Relaxed structures: Fm-3m Ag(100) on I4mm Pb2ZrTiO6(100) [perovskite (110)]

6 cells of Ag(100) on 1 of Pb2ZrTiO6(100), with [011] along [010]; the film is strained by −1.6% and −4.3% in the plane and +3.9% along its normal. The learned potential PET-MAD placed the film on the substrate, for up to three pairs of terminations. DFT then relaxed up to 6 Å on each side of the interface, with the rest of the substrate held and the rest of the film rigid, and the same atoms of each slab alone.

The interface (Ag36O42Pb14Ti7Zr7), relaxed in r2SCAN+rVV10:
106
Lattice="5.683 0 0 0 8.287 0 0 0 44.8" pbc="T T F"
O 4.354 2.398 6.52
O 1.814 6.647 6.56
Pb 3.121 4.222 7.243
Pb 2.779 0.2 7.519
O 5.481 4.531 7.651
Zr 0.247 6.495 7.695
O 0.293 0.46 7.75
Ti 5.592 2.329 7.787
O 1.728 2.713 8.635
O 4.044 6.805 8.898
O 4.578 2.457 9.279
O 1.276 6.538 9.333
O 2.655 0.429 10.354
Zr 2.811 2.402 10.387
Ti 2.923 6.496 10.383
Pb 0.16 0.108 10.532
O 3.03 4.661 10.46
Pb 5.585 4.305 10.584
O 1.462 6.78 11.835
O 4.221 6.78 11.835
O 1.379 2.637 11.919
O 4.304 2.637 11.919
Pb 2.841 0.069 13.298
O 0 0.53 13.298
Ti 0 2.364 13.298
Pb 2.841 4.212 13.298
O 0 4.537 13.298
Zr 0 6.49 13.298
O 1.379 2.637 14.677
O 4.304 2.637 14.677
O 1.462 6.78 14.76
O 4.221 6.78 14.76
Pb 0 0.069 16.139
O 2.841 0.393 16.139
Zr 2.841 2.346 16.139
Pb 0 4.212 16.139
O 2.841 4.674 16.139
Ti 2.841 6.507 16.139
O 1.462 6.78 17.518
O 4.221 6.78 17.518
O 1.379 2.637 17.602
O 4.304 2.637 17.602
Pb 2.841 0.069 18.981
O 0 0.53 18.981
Ti 0 2.364 18.981
Pb 2.841 4.212 18.981
O 0 4.537 18.981
Zr 0 6.49 18.981
O 4.102 6.757 20.33
O 1.379 2.637 20.36
O 4.304 2.637 20.36
O 1.367 6.761 20.545
Pb 0.117 4.349 21.666
Pb 5.605 0.107 21.787
O 2.688 4.652 21.826
O 2.962 0.404 21.89
Zr 2.865 2.381 21.852
Ti 2.809 6.498 21.885
O 1.033 2.453 22.923
O 4.444 6.568 22.948
O 1.653 6.769 23.396
O 3.902 2.624 23.642
Ti 0.074 2.356 24.446
O 5.451 0.483 24.505
O 0.056 4.466 24.623
Zr 5.554 6.469 24.593
Pb 2.906 0.283 24.73
Pb 2.716 4.284 24.95
O 1.504 2.372 25.575
O 4.009 6.671 25.801
Ag 0.979 2.487 27.735
Ag 3.854 2.496 27.684
Ag 3.967 5.223 27.696
Ag 1.121 5.268 27.693
Ag 1.161 7.995 27.664
Ag 4.012 8.051 27.71
Ag 2.505 1.105 29.783
Ag 5.347 1.106 29.794
Ag 2.493 3.875 29.787
Ag 5.335 3.875 29.791
Ag 2.561 6.637 29.794
Ag 5.395 6.635 29.795
Ag 1.085 2.492 31.895
Ag 3.924 2.491 31.913
Ag 3.945 5.248 31.905
Ag 1.103 5.257 31.912
Ag 1.106 8.015 31.912
Ag 3.948 8.021 31.909
Ag 2.519 1.111 34.014
Ag 5.36 1.111 34.014
Ag 2.519 3.873 34.014
Ag 5.36 3.873 34.014
Ag 2.519 6.635 34.014
Ag 5.36 6.635 34.014
Ag 1.096 2.485 36.138
Ag 3.938 2.485 36.138
Ag 1.096 5.247 36.138
Ag 3.938 5.247 36.138
Ag 1.096 8.009 36.138
Ag 3.938 8.009 36.138
Ag 2.516 1.105 38.234
Ag 5.357 1.105 38.234
Ag 2.516 3.867 38.234
Ag 5.357 3.867 38.234
Ag 2.516 6.63 38.234
Ag 5.357 6.63 38.234

The strained slab of Fm-3m Ag(100) alone (Ag36), relaxed in r2SCAN+rVV10:
36
Lattice="5.683 0 0 0 8.287 0 0 0 24" pbc="T T F"
Ag 1.096 2.493 6.763
Ag 3.937 2.493 6.763
Ag 1.096 5.255 6.763
Ag 3.937 5.255 6.763
Ag 1.096 8.018 6.763
Ag 3.937 8.018 6.763
Ag 2.517 1.112 8.84
Ag 5.359 1.112 8.84
Ag 2.517 3.874 8.84
Ag 5.359 3.874 8.84
Ag 2.517 6.636 8.84
Ag 5.359 6.636 8.84
Ag 1.097 2.493 10.954
Ag 3.938 2.493 10.954
Ag 1.097 5.256 10.954
Ag 3.938 5.256 10.954
Ag 1.097 8.018 10.954
Ag 3.938 8.018 10.954
Ag 2.518 1.113 13.061
Ag 5.36 1.113 13.061
Ag 2.518 3.875 13.061
Ag 5.36 3.875 13.061
Ag 2.518 6.638 13.061
Ag 5.36 6.638 13.061
Ag 1.096 2.487 15.185
Ag 3.937 2.487 15.185
Ag 1.096 5.249 15.185
Ag 3.937 5.249 15.185
Ag 1.096 8.011 15.185
Ag 3.937 8.011 15.185
Ag 2.516 1.107 17.281
Ag 5.357 1.107 17.281
Ag 2.516 3.869 17.281
Ag 5.357 3.869 17.281
Ag 2.516 6.632 17.281
Ag 5.357 6.632 17.281
